Relaxed point defects in Ca2MgAsN (P21/m)

Each is one defect in a periodic cell, named by the atoms that it adds and removes. Nearby atoms may have rearranged, and its site needn't be the most stable one. Unless it was free, the lattice is the bulk crystal's, which may come from another functional.

Ca in place of one As atom (As9Ca21Mg10N10, charge -3), loosely relaxed in r2SCAN:
50
Lattice="-4.8246 -3.9088 -7.5942 6.9671 -7.8176 0.2837 -2.1424 -7.8176 7.3106" pbc="T T T"
N -4.265 -4.896 -6.29
Mg -2.42 -4.651 -5.418
As -0.744 -10.735 -5.181
Mg -2.482 -8.773 -5.241
As -0.894 -6.741 -5.086
Ca -4.807 -6.788 -4.866
Ca 2.16 -10.805 -4.544
Ca -0.214 -8.898 -2.87
Ca -0.258 -12.65 -2.728
As -3.999 -8.788 -2.66
Ca -0.027 -4.731 -2.715
Mg -2.418 -6.72 -2.494
Mg -2.462 -2.916 -2.544
As 2.755 -8.747 -2.253
As 2.743 -12.716 -2.198
Mg -2.708 -10.793 -1.565
N -0.682 -6.725 -1.435
N -0.702 -14.698 -1.275
N -0.671 -10.755 -1.309
N -0.813 -2.883 -1.28
Ca -5.681 -10.658 -0.395
Ca 1.418 -14.79 -0.215
Ca 1.475 -10.779 -0.241
Ca 1.468 -6.783 -0.241
Ca -1.077 -8.575 -0.089
Ca 1.35 -2.893 -0.132
Ca -1.503 -16.623 0.197
Ca -1.398 -4.868 0.158
Ca -1.241 -12.868 0.257
Ca 5.459 -8.787 0.447
N 0.876 -8.786 1.15
N 0.558 -16.585 1.341
N 0.91 -12.88 1.279
N 0.625 -4.86 1.311
Ca -2.43 -10.25 1.83
As -2.597 -7.372 2.073
Mg 2.647 -13.198 2.312
Mg 2.491 -8.799 2.31
As 3.982 -10.911 2.549
Mg 2.062 -16.485 2.702
Ca 0.171 -6.935 2.7
Ca -0.052 -14.482 2.815
Ca 0.627 -11.055 2.823
Ca -2.125 -8.795 4.733
Ca 4.723 -12.768 4.839
As 0.878 -8.821 4.883
Mg 2.313 -14.559 5.151
Mg 2.377 -10.809 5.369
As 0.663 -12.628 5.476
N 4.075 -14.651 6.22

Ca in place of one As atom (As9Ca21Mg10N10, charge +2, atomic moments summing to 0.3 μB), loosely relaxed in r2SCAN:
50
Lattice="-4.8246 -3.9088 -7.5942 6.9671 -7.8176 0.2837 -2.1424 -7.8176 7.3106" pbc="T T T"
N -4.185 -4.895 -6.242
Mg -2.36 -8.667 -5.25
As -0.787 -10.694 -5.068
Mg -2.469 -4.631 -5.116
As -0.785 -6.656 -4.967
Ca -4.711 -6.795 -4.814
Ca 2.116 -10.744 -4.452
Mg -2.162 -10.773 -2.883
Ca -0.047 -4.825 -2.662
Ca -0.056 -12.86 -2.596
Ca -0.094 -8.623 -2.632
As -3.935 -8.849 -2.453
Mg -2.431 -6.749 -2.278
As 2.82 -12.728 -2.158
As 2.8 -8.789 -2.135
Mg 4.43 -10.751 -1.992
N -0.736 -2.902 -1.341
N -0.673 -14.763 -1.247
N -0.876 -10.802 -1.247
N -0.674 -6.733 -1.249
Ca -5.89 -10.794 -0.386
Ca -2.943 -10.777 -0.315
Ca 1.338 -10.779 -0.213
Ca 1.504 -6.713 -0.163
Ca 1.41 -2.846 -0.156
Ca 1.525 -14.81 -0.109
Ca -1.457 -16.62 0.239
Ca -1.203 -13.053 0.32
Ca -1.233 -8.448 0.305
Ca -1.373 -4.804 0.258
Ca 5.483 -8.847 0.525
N 0.784 -12.76 1.348
N 0.664 -16.661 1.368
N 0.749 -8.768 1.354
N 0.717 -4.827 1.366
Mg -4.577 -9.111 2.191
Mg 2.509 -8.832 2.273
As -2.957 -7.028 2.309
Mg 2.501 -12.753 2.367
As 4.098 -10.782 2.648
Ca 0.137 -10.753 2.71
Ca 0.172 -14.717 2.799
Ca 0.132 -6.806 2.77
Ca -2.228 -8.794 4.646
Ca 4.745 -12.765 4.93
As 0.759 -12.68 5.067
As 0.826 -8.74 5.141
Mg 2.326 -14.688 5.266
Mg 2.406 -10.783 5.284
N 4.023 -14.694 6.303

Ca in place of one As atom (As9Ca21Mg10N10, charge +4, atomic moments summing to 0.3 μB), relaxed in r2SCAN:
50
Lattice="-4.8246 -3.9088 -7.5942 6.9671 -7.8176 0.2837 -2.1424 -7.8176 7.3106" pbc="T T T"
N -3.876 -4.671 -6.226
Mg -2.382 -8.705 -5.207
As -0.8 -6.521 -5.071
As -0.772 -10.66 -5.018
Ca -4.745 -6.93 -4.916
Ca 2.14 -10.569 -4.638
Mg -2.742 -4.812 -4.504
Ca -0.01 -12.69 -2.781
Ca -0.068 -8.753 -2.684
As -4.048 -8.787 -2.614
Ca -0.064 -4.963 -2.591
Mg -2.378 -10.733 -2.388
As 2.922 -8.774 -2.337
Mg -2.464 -6.872 -2.182
As 2.903 -12.695 -2.074
Mg 4.453 -10.687 -1.754
N -0.649 -2.914 -1.364
N -0.638 -14.638 -1.332
N -0.675 -6.863 -1.263
N -0.713 -10.75 -1.243
Ca -5.725 -10.354 -0.59
Ca 1.387 -3.165 -0.306
Ca 1.511 -14.699 -0.18
Ca 1.46 -10.688 -0.174
Ca 1.481 -6.856 -0.172
Ca -1.017 -12.779 0.111
Ca -1.491 -16.48 0.183
Ca -1.325 -8.757 0.205
Ca -3.905 -12.415 0.287
Ca -1.413 -4.97 0.28
Ca 5.675 -8.67 0.583
N 0.689 -16.526 1.318
N 0.828 -12.685 1.344
N 0.756 -8.812 1.327
N 0.737 -4.859 1.289
Mg 2.547 -12.745 2.344
Mg 2.51 -8.778 2.305
As -2.842 -7.001 2.286
Mg 2.349 -16.624 2.488
As 4.132 -10.738 2.497
Ca 0.099 -14.561 2.734
Ca 0.198 -10.753 2.746
Ca 0.143 -6.867 2.72
Ca -2.205 -8.701 4.732
Ca 4.717 -12.658 4.829
As 0.802 -12.662 5.042
As 0.747 -8.775 5.043
Mg 2.438 -10.696 5.24
Mg 2.362 -14.632 5.287
N 4.062 -14.589 6.339

Mg in place of one N atom (As10Ca20Mg11N9, charge +1), relaxed in r2SCAN:
50
Lattice="-4.8246 -3.9088 -7.5942 6.9671 -7.8176 0.2837 -2.1424 -7.8176 7.3106" pbc="T T T"
N -4.198 -5.12 -6.471
Mg -2.582 -8.728 -5.227
Mg -2.582 -4.937 -5.161
As -0.799 -6.845 -5.102
As -0.842 -10.648 -5.044
Ca -4.91 -6.842 -4.888
Ca 2.166 -10.626 -4.555
Ca -0.106 -12.629 -2.7
Ca -0.123 -8.774 -2.688
Ca -0.059 -5.02 -2.748
As -4.115 -8.813 -2.647
As 2.85 -12.71 -2.382
Mg -2.422 -10.709 -2.39
Mg -2.505 -6.865 -2.416
As 2.811 -8.75 -2.243
Mg 4.457 -10.736 -1.919
N -0.75 -14.65 -1.337
N -0.728 -10.723 -1.284
N -0.81 -6.864 -1.318
Ca -5.592 -10.829 -0.514
Ca 1.341 -6.784 -0.257
Ca 1.372 -14.646 -0.25
Ca 1.418 -10.721 -0.16
Mg 0.015 -3.012 -0.191
Ca -1.404 -16.59 0.16
Ca -1.386 -12.662 0.202
Ca -1.434 -8.866 0.223
Ca -1.726 -5.261 0.288
Ca 5.304 -8.452 0.581
N 0.526 -4.741 1.188
N 0.687 -16.655 1.29
N 0.686 -12.742 1.277
N 0.652 -8.757 1.303
Mg 2.42 -16.662 2.325
As -2.94 -6.908 2.326
Mg 2.349 -12.743 2.424
As -3 -10.822 2.407
Mg 2.36 -8.753 2.387
As 3.974 -10.754 2.469
Ca 0.065 -14.69 2.679
Ca 0.034 -6.88 2.69
Ca 0.004 -10.763 2.77
Ca -2.16 -8.76 4.617
Ca 4.735 -12.753 4.879
Mg 2.579 -10.75 4.885
As 0.873 -8.775 4.922
As 0.859 -12.695 4.953
Mg 2.412 -14.688 5.145
N 4.09 -14.669 6.292
Ca 0.517 -10.65 7.09

Mg in place of one N atom (As10Ca20Mg11N9, charge +3), loosely relaxed in r2SCAN:
50
Lattice="-4.8246 -3.9088 -7.5942 6.9671 -7.8176 0.2837 -2.1424 -7.8176 7.3106" pbc="T T T"
N -4.211 -5.117 -6.511
Mg -2.589 -8.761 -5.221
Mg -2.561 -4.887 -5.187
As -0.819 -6.844 -5.107
As -0.903 -10.676 -4.977
Ca -4.823 -6.82 -4.784
Ca 2.159 -10.58 -4.534
Ca -0.066 -12.66 -2.715
As -4.107 -8.845 -2.693
Ca -0.098 -8.824 -2.686
Ca -0.071 -5.091 -2.744
Mg -2.474 -6.922 -2.45
As 2.94 -12.705 -2.365
Mg -2.42 -10.758 -2.406
Mg -2.41 -2.922 -2.344
As 2.91 -8.764 -2.226
N -0.706 -14.645 -1.394
N -0.722 -10.762 -1.298
N -0.779 -6.919 -1.336
Ca -5.583 -10.746 -0.511
Ca 1.397 -14.646 -0.262
Ca 1.437 -10.765 -0.213
Ca 1.381 -6.856 -0.242
Ca 2.323 -2.936 -0.055
Ca -1.399 -16.525 0.146
Mg -0.344 -2.919 0.11
Ca -1.4 -12.69 0.17
Ca -1.433 -8.923 0.201
Ca -1.671 -5.384 0.26
Ca 5.261 -8.284 0.55
N 0.614 -4.623 1.052
N 0.696 -16.652 1.303
N 0.708 -12.733 1.252
N 0.667 -8.791 1.3
Mg 2.407 -12.691 2.335
As 4.134 -10.753 2.333
Mg 2.414 -8.839 2.318
Mg 2.419 -16.644 2.371
As -2.941 -6.889 2.361
As -2.98 -10.796 2.489
Ca 0.082 -14.658 2.649
Ca 0.012 -10.779 2.696
Ca 0.06 -7.008 2.74
Ca -2.207 -8.654 4.655
Ca 4.76 -12.698 4.844
As 0.768 -12.672 4.959
Mg 2.483 -10.739 5.018
As 0.787 -8.81 5.015
Mg 2.389 -14.601 5.136
N 4.07 -14.581 6.285

Mg in place of one N atom (As10Ca20Mg11N9, charge -1, atomic moments summing to 0.6 μB), relaxed in r2SCAN:
50
Lattice="-4.8246 -3.9088 -7.5942 6.9671 -7.8176 0.2837 -2.1424 -7.8176 7.3106" pbc="T T T"
N -4.021 -4.463 -6.22
As -0.965 -10.75 -5.067
Ca -4.731 -7.002 -5.062
As -1.14 -6.863 -5.146
Mg -2.587 -4.638 -4.796
Ca 2.1 -10.571 -4.503
Ca -0.156 -8.831 -2.886
Ca -0.071 -5.358 -2.912
Ca -0.204 -12.741 -2.77
As -4.254 -8.838 -2.543
Mg -2.575 -7.001 -2.526
Mg -2.461 -10.71 -2.449
As 2.822 -12.73 -2.309
As 3.122 -8.791 -2.246
Mg -2.382 -3.069 -1.747
N -0.735 -10.817 -1.376
N -0.899 -7.159 -1.407
N -0.75 -14.599 -1.321
Ca -5.596 -10.445 -0.427
Ca 1.241 -7.182 -0.371
Mg 0.128 -3.72 -0.427
Ca 1.411 -14.619 -0.203
Ca -4.686 -13.6 -0.194
Ca 1.412 -10.808 -0.245
Ca -1.411 -16.403 0.234
Ca -1.333 -12.671 0.239
Ca -1.443 -9.044 0.168
Ca -1.783 -5.621 0.237
Ca 5.634 -8.377 0.608
N 0.701 -8.943 1.237
N 0.352 -5.1 1.2
N 0.702 -16.517 1.386
N 0.726 -12.677 1.37
As 4.361 -10.802 1.431
Mg 2.38 -4.935 1.386
Mg 2.512 -9.076 2.205
Mg 2.541 -12.392 2.36
As -2.789 -10.779 2.35
As -3.076 -6.835 2.402
Mg 2.419 -16.711 2.513
Ca 0.198 -6.908 2.673
Ca 0.388 -14.598 2.794
Ca 0.065 -10.752 2.816
Ca -2.297 -8.555 4.614
Ca 4.699 -12.666 4.826
As 0.78 -8.729 4.886
Mg 2.313 -10.877 5.153
Mg 2.259 -14.378 5.425
As 0.428 -12.517 5.896
N 4.07 -14.436 6.337

Mg in place of one N atom (As10Ca20Mg11N9, charge -3), loosely relaxed in r2SCAN:
50
Lattice="-4.8246 -3.9088 -7.5942 6.9671 -7.8176 0.2837 -2.1424 -7.8176 7.3106" pbc="T T T"
N -3.977 -4.691 -6.288
Mg -2.489 -8.871 -5.154
Ca -4.846 -6.849 -5.205
As -0.853 -6.856 -5.106
As -0.847 -10.825 -5.023
Mg -2.475 -4.728 -4.907
Ca 2.141 -10.66 -4.581
Ca 0.006 -5.279 -2.779
Ca -0.249 -12.727 -2.739
Ca -0.138 -8.863 -2.745
As 2.607 -12.821 -2.512
As -4.063 -8.768 -2.548
As 2.791 -8.694 -2.393
Mg -2.469 -10.742 -2.32
Mg -2.506 -6.779 -2.326
Mg 4.249 -10.848 -1.84
N -0.75 -14.629 -1.305
N -0.734 -10.801 -1.304
N -0.763 -7.097 -1.311
Mg -0.5 -3.08 -0.895
Ca -5.498 -10.61 -0.465
Ca 1.407 -14.61 -0.213
Ca 1.392 -10.795 -0.215
Ca 1.436 -6.963 -0.158
Ca 2.159 -2.49 0.034
Ca -1.426 -16.475 0.163
Ca -1.387 -12.666 0.234
Ca -1.377 -8.963 0.212
Ca -1.412 -5.489 0.355
Ca 5.61 -8.307 0.517
As 4.34 -10.79 1.133
N 0.72 -16.562 1.292
N 0.734 -12.681 1.333
N 0.744 -8.911 1.329
N 0.597 -5.162 1.49
As -2.8 -10.726 2.205
Mg 2.577 -12.37 2.287
Mg 2.574 -9.175 2.27
As -3.05 -6.801 2.325
Mg 2.402 -16.669 2.445
Ca 0.23 -14.592 2.714
Ca 0.162 -7.047 2.794
Ca 0.078 -10.791 2.871
Ca -2.246 -8.547 4.553
Ca 4.786 -12.622 4.835
Mg 2.386 -10.823 5.068
As 0.755 -8.748 5.105
Mg 2.361 -14.498 5.201
As 0.605 -12.657 5.395
N 4.118 -14.442 6.253

Mg in place of one N atom (As10Ca20Mg11N9, charge +2, atomic moments summing to 0.3 μB), relaxed in r2SCAN:
50
Lattice="-4.8246 -3.9088 -7.5942 6.9671 -7.8176 0.2837 -2.1424 -7.8176 7.3106" pbc="T T T"
N -4.1 -5.256 -6.602
Mg -2.556 -8.751 -5.299
As -0.811 -6.841 -5.103
Mg -2.602 -4.924 -5.147
As -0.847 -10.666 -5.024
Ca -4.886 -6.889 -4.88
Ca 2.141 -10.531 -4.503
Ca -0.058 -5.06 -2.759
Ca -0.099 -12.645 -2.712
Ca -0.121 -8.78 -2.682
As -4.124 -8.822 -2.629
Mg -2.499 -6.886 -2.466
As 2.869 -12.708 -2.434
Mg -2.414 -10.708 -2.409
Mg -2.461 -2.937 -2.285
As 2.857 -8.76 -2.219
N -0.732 -14.643 -1.342
N -0.726 -10.729 -1.293
N -0.821 -6.88 -1.334
Ca -5.576 -10.754 -0.499
Ca 1.377 -14.645 -0.249
Ca 1.422 -10.722 -0.178
Ca 1.336 -6.821 -0.249
Mg -0.048 -3.106 -0.128
Ca -1.43 -16.564 0.165
Ca -1.371 -12.659 0.189
Ca -1.447 -8.887 0.214
Ca -1.768 -5.334 0.273
Ca 5.335 -8.449 0.588
N 0.501 -4.802 1.171
N 0.689 -16.643 1.306
N 0.693 -12.732 1.283
N 0.649 -8.767 1.282
Mg 2.417 -16.645 2.364
Mg 2.36 -12.718 2.419
As -3.006 -10.815 2.443
Mg 2.36 -8.771 2.366
As -2.957 -6.896 2.377
As 4.008 -10.752 2.461
Ca 0.073 -14.665 2.679
Ca 0.011 -10.758 2.738
Ca 0.034 -6.875 2.676
Ca -2.149 -8.71 4.654
Ca 4.74 -12.731 4.885
Mg 2.551 -10.749 4.933
As 0.87 -8.764 4.893
As 0.817 -12.668 5.006
Mg 2.4 -14.653 5.183
N 4.089 -14.649 6.323
Ca 0.429 -10.486 7.152

Mg in place of one N atom (As10Ca20Mg11N9, charge -2, atomic moments summing to 0.3 μB), relaxed in r2SCAN:
50
Lattice="-4.8246 -3.9088 -7.5942 6.9671 -7.8176 0.2837 -2.1424 -7.8176 7.3106" pbc="T T T"
N -3.982 -4.692 -6.29
Mg -2.488 -8.857 -5.207
Ca -4.845 -6.848 -5.192
As -0.849 -6.848 -5.095
As -0.86 -10.825 -5.01
Mg -2.478 -4.73 -4.915
Ca 2.153 -10.656 -4.578
Ca -0.01 -5.235 -2.779
Ca -0.244 -12.729 -2.729
Ca -0.116 -8.861 -2.745
As -4.079 -8.786 -2.589
As 2.616 -12.844 -2.507
As 2.87 -8.75 -2.368
Mg -2.502 -6.819 -2.379
Mg -2.464 -10.739 -2.333
Mg 4.257 -10.931 -1.808
N -0.758 -14.632 -1.313
N -0.732 -10.786 -1.308
N -0.759 -7.077 -1.34
Mg -0.457 -3.11 -0.804
Ca -5.5 -10.61 -0.472
Ca 1.4 -14.609 -0.219
Ca 1.389 -10.788 -0.211
Ca 1.436 -6.963 -0.167
Ca -1.428 -16.472 0.165
Ca -1.387 -12.654 0.238
Ca -1.378 -8.961 0.207
Ca -1.46 -5.506 0.339
Ca 5.605 -8.305 0.537
As 4.34 -10.784 1.159
N 0.712 -16.55 1.294
N 0.727 -12.684 1.336
N 0.733 -8.899 1.324
N 0.594 -5.132 1.416
As -2.817 -10.713 2.228
Mg 2.56 -12.36 2.288
Mg 2.559 -9.162 2.271
Mg 2.403 -16.649 2.429
As -3.05 -6.775 2.369
Ca 0.225 -14.583 2.72
Ca 0.171 -7.018 2.78
Ca 0.068 -10.777 2.872
Ca -2.252 -8.589 4.553
Ca 4.774 -12.628 4.844
Mg 2.371 -10.817 5.073
As 0.754 -8.741 5.09
Mg 2.364 -14.512 5.218
As 0.609 -12.675 5.389
N 4.119 -14.458 6.26
Ca 0.051 -10.277 7.348

Mg in place of one As atom (As9Ca20Mg11N10, charge -3), loosely relaxed in r2SCAN:
50
Lattice="-4.8246 -3.9088 -7.5942 6.9671 -7.8176 0.2837 -2.1424 -7.8176 7.3106" pbc="T T T"
N -4.212 -5.012 -6.324
Mg -2.4 -4.897 -5.401
Mg -2.404 -8.829 -5.274
As -0.645 -10.737 -5.189
As -0.793 -6.919 -5.01
Ca -4.795 -6.824 -4.888
Ca 2.3 -10.75 -4.585
Ca -0.067 -4.866 -2.793
Ca -0.232 -12.576 -2.73
Ca -0.238 -8.88 -2.74
As -4.051 -8.791 -2.648
Mg -2.389 -2.929 -2.649
Mg -2.47 -6.775 -2.405
As 2.758 -12.7 -2.229
As 2.778 -8.778 -2.235
Mg -2.689 -10.725 -1.458
N -0.756 -2.94 -1.36
N -0.729 -14.678 -1.3
N -0.667 -10.73 -1.296
N -0.755 -6.779 -1.324
Ca -5.61 -10.768 -0.448
Ca 1.397 -14.676 -0.265
Ca 1.448 -10.735 -0.265
Ca 1.41 -6.817 -0.266
Ca 1.366 -2.948 -0.238
Ca -1.435 -16.618 0.195
Ca -1.411 -4.865 0.151
Ca -1.313 -12.844 0.278
Ca -1.3 -8.634 0.273
Ca 5.528 -8.84 0.43
N 0.823 -8.701 1.248
N 0.714 -4.884 1.24
N 0.638 -16.519 1.281
N 0.794 -12.787 1.295
Mg -4.511 -8.79 1.918
Mg -2.79 -10.757 2.01
Mg 2.502 -12.776 2.307
Mg 2.507 -8.703 2.306
As -2.783 -6.786 2.272
As 4.01 -10.738 2.589
Ca 0.056 -14.687 2.728
Ca 0.279 -10.751 2.679
Ca 0.144 -6.834 2.737
Ca -2.169 -8.832 4.534
Ca 4.727 -12.727 4.878
As 0.824 -8.77 4.98
As 0.818 -12.72 5.061
Mg 2.381 -14.729 5.241
Mg 2.399 -10.744 5.235
N 4.122 -14.696 6.247

Mg in place of one As atom (As9Ca20Mg11N10, charge -2, atomic moments summing to 0.3 μB), loosely relaxed in r2SCAN:
50
Lattice="-4.8246 -3.9088 -7.5942 6.9671 -7.8176 0.2837 -2.1424 -7.8176 7.3106" pbc="T T T"
N -4.234 -4.967 -6.307
As -0.691 -10.705 -5.208
Mg -2.42 -8.779 -5.24
Mg -2.53 -4.835 -5.217
As -0.821 -6.792 -5.042
Ca -4.822 -6.829 -4.888
Ca 2.205 -10.718 -4.588
Ca -0.225 -12.576 -2.753
Ca -0.218 -8.855 -2.757
As -4.035 -8.785 -2.654
Ca -0.03 -4.845 -2.747
Mg -2.404 -2.93 -2.585
Mg -2.451 -6.772 -2.397
As 2.786 -12.708 -2.269
As 2.805 -8.777 -2.269
Mg -2.663 -10.715 -1.552
N -0.708 -14.687 -1.322
N -0.646 -10.719 -1.332
N -0.73 -6.782 -1.328
N -0.742 -2.942 -1.337
Ca -5.615 -10.781 -0.429
Ca 1.405 -14.703 -0.265
Ca 1.46 -10.735 -0.285
Ca 1.439 -6.811 -0.251
Ca 1.396 -2.918 -0.191
Ca -1.451 -16.62 0.165
Ca -1.298 -12.84 0.221
Ca -1.274 -8.642 0.236
Ca -1.394 -4.867 0.164
Ca 5.516 -8.826 0.426
N 0.822 -8.716 1.248
N 0.611 -16.553 1.286
N 0.796 -12.798 1.275
N 0.709 -4.865 1.258
Mg -2.767 -10.759 1.994
Mg 2.356 -16.655 2.31
Mg 2.507 -12.816 2.291
Mg 2.512 -8.718 2.297
As -2.831 -6.906 2.286
As 4.01 -10.77 2.561
Ca 0.034 -14.663 2.702
Ca 0.317 -10.767 2.666
Ca 0.158 -6.849 2.736
Ca -2.14 -8.858 4.587
Ca 4.748 -12.747 4.877
As 0.823 -12.728 5.049
As 0.845 -8.782 4.994
Mg 2.41 -14.732 5.198
Mg 2.416 -10.766 5.216
N 4.129 -14.693 6.249

One N vacancy (As24Ca48Mg24N23, charge +2, atomic moments summing to 0.2 μB), relaxed in r2SCAN:
119
Lattice="2.1424 -11.7264 -7.3106 -2.1424 -11.7264 7.3106 -11.7917 0 -7.8779" pbc="T T T"
N -8.946 -12.684 -13.878
Mg -7.246 -12.703 -12.785
Ca -9.595 -14.667 -12.498
Ca -9.625 -10.74 -12.524
Ca -4.853 -12.985 -10.376
As -8.913 -16.626 -10.172
As -8.863 -12.711 -10.146
Mg -7.277 -10.742 -10.129
As -8.865 -8.774 -10.135
Mg -7.298 -14.705 -9.921
Mg -7.296 -6.781 -9.929
N -5.557 -14.688 -8.888
Ca -10.391 -18.564 -8.092
Ca -10.4 -14.662 -8.089
Ca -10.367 -10.743 -8.086
Ca -10.4 -6.822 -8.088
Ca -10.389 -2.92 -8.09
Ca -3.386 -14.678 -7.787
Ca -3.09 -10.744 -7.65
Ca -6.224 -16.663 -7.376
Ca -6.225 -4.827 -7.374
Ca -6.301 -12.928 -7.288
Ca -6.302 -8.552 -7.284
Ca 0.714 -12.706 -7.117
N -11.088 -20.527 -6.566
N -11.095 -16.611 -6.584
N -11.09 -12.703 -6.583
N -11.092 -8.784 -6.583
N -11.096 -4.874 -6.582
N -4.133 -12.675 -6.351
N -4.101 -16.607 -6.296
N -4.133 -8.809 -6.35
N -4.101 -4.878 -6.295
Mg -9.385 -20.509 -5.479
Mg -9.382 -16.608 -5.521
Mg -9.379 -12.699 -5.514
Mg -9.383 -8.787 -5.511
Mg -9.384 -4.876 -5.518
As -7.716 -18.549 -5.361
As -7.718 -10.742 -5.42
As -7.716 -2.935 -5.363
Mg -2.369 -16.607 -5.255
As -7.729 -14.668 -5.3
As -7.734 -6.817 -5.291
Ca -11.737 -18.546 -5.187
Ca -11.731 -14.651 -5.186
Mg -2.459 -12.722 -5.173
Ca -11.725 -10.745 -5.187
Mg -2.459 -8.764 -5.172
Ca -11.733 -6.836 -5.187
As -0.838 -10.743 -5.106
As -7.736 -22.469 -4.998
As -0.775 -14.639 -5.031
As -0.776 -6.846 -5.032
Ca -4.693 -18.545 -4.917
Ca -4.739 -14.713 -4.868
Ca -4.796 -10.742 -4.945
Ca -4.742 -6.775 -4.869
Ca -4.695 -2.942 -4.918
Ca -6.997 -20.228 -3.062
Ca -7.048 -16.567 -2.984
Ca -7.059 -12.686 -2.997
Ca -7.059 -8.801 -2.998
Ca -7.055 -4.919 -2.981
As -11.052 -16.584 -2.862
As -11.036 -12.694 -2.86
As -11.038 -8.792 -2.863
Ca -0.09 -16.613 -2.705
Ca -0.082 -12.697 -2.707
Ca -0.083 -8.785 -2.706
Ca -0.089 -4.875 -2.705
As -4.068 -16.615 -2.561
Mg -9.409 -14.642 -2.629
As -4.067 -12.699 -2.619
Mg -9.431 -10.743 -2.607
As -4.068 -8.788 -2.619
Mg -9.411 -6.845 -2.629
As -4.071 -4.875 -2.56
As -4.088 -20.529 -2.533
As -4.086 -0.957 -2.536
Mg -2.434 -18.571 -2.364
Mg -2.429 -14.653 -2.366
Mg -2.436 -10.742 -2.377
Mg -2.43 -6.834 -2.364
Mg -2.436 -2.917 -2.361
N -7.701 -18.519 -1.577
N -7.676 -14.639 -1.586
N -7.7 -10.743 -1.578
N -7.679 -6.85 -1.584
N -0.718 -18.568 -1.304
N -0.71 -14.648 -1.311
N -0.703 -10.743 -1.333
N -0.713 -6.839 -1.308
N -0.717 -2.92 -1.304
Ca -12.558 -10.745 -0.792
Ca -5.53 -18.533 -0.475
Ca -5.536 -14.638 -0.516
Ca -5.568 -10.743 -0.498
Ca -5.538 -6.847 -0.516
Ca -8.358 -12.716 -0.077
Ca -8.358 -8.774 -0.076
Ca -1.431 -20.506 0.194
Ca -1.424 -16.608 0.2
Ca -1.408 -12.699 0.199
Ca -1.41 -8.789 0.2
Ca -1.424 -4.878 0.2
N -6.258 -12.69 1.012
N -6.26 -8.796 1.015
Mg -4.526 -12.688 2.042
Mg -4.525 -8.8 2.039
Mg -4.51 -16.604 2.056
As -2.913 -14.643 2.28
As -2.909 -10.744 2.286
As -2.917 -6.843 2.278
Ca -6.884 -10.744 2.444
Ca -2.217 -12.707 4.603
Ca -2.217 -8.781 4.602
Mg -4.541 -10.743 4.892
N -2.855 -10.743 5.997
